Relaxed point defects in ScOs4Si2 (P42/mnm)

Each is one defect in a periodic cell, named by the atoms that it adds and removes. Nearby atoms may have rearranged, and its site needn't be the most stable one. Unless it was free, the lattice is the bulk crystal's, which may come from another functional.

One interstitial He atom (HeOs16Sc4Si8), relaxed in r2SCAN with the lattice free:
29
Lattice="0 0 -7.8051 -7.3963 -0.0338 19.5128 0.0338 7.3963 -19.5128" pbc="T T T"
Sc 0.033 7.394 -27.295
Sc 0.033 7.394 -23.324
Os -0.595 4.895 -17.534
Os -2.466 6.766 -17.534
Si -2.056 5.305 -15.555
Os -0.548 4.898 -13.641
Os -2.463 6.813 -13.641
Os -1.183 3.102 -11.693
Si -2.022 5.339 -11.725
Os -4.259 6.178 -11.693
Os -1.16 3.074 -7.744
Os -4.287 6.201 -7.744
Si -1.575 1.571 -5.806
Sc -3.682 3.679 -5.841
Si -5.79 5.786 -5.806
Sc -3.682 3.679 -2.484
Si -1.624 1.62 -1.918
Si -5.741 5.737 -1.918
He -3.682 3.679 -0.701
Os -3.078 1.156 0.061
Os -6.205 4.283 0.061
Os -3.105 1.179 3.917
Si -5.343 2.018 3.885
Os -6.182 4.256 3.917
Os -4.899 0.591 5.881
Os -6.77 2.462 5.881
Si -5.308 2.053 7.861
Os -4.902 0.544 9.775
Os -6.817 2.459 9.775
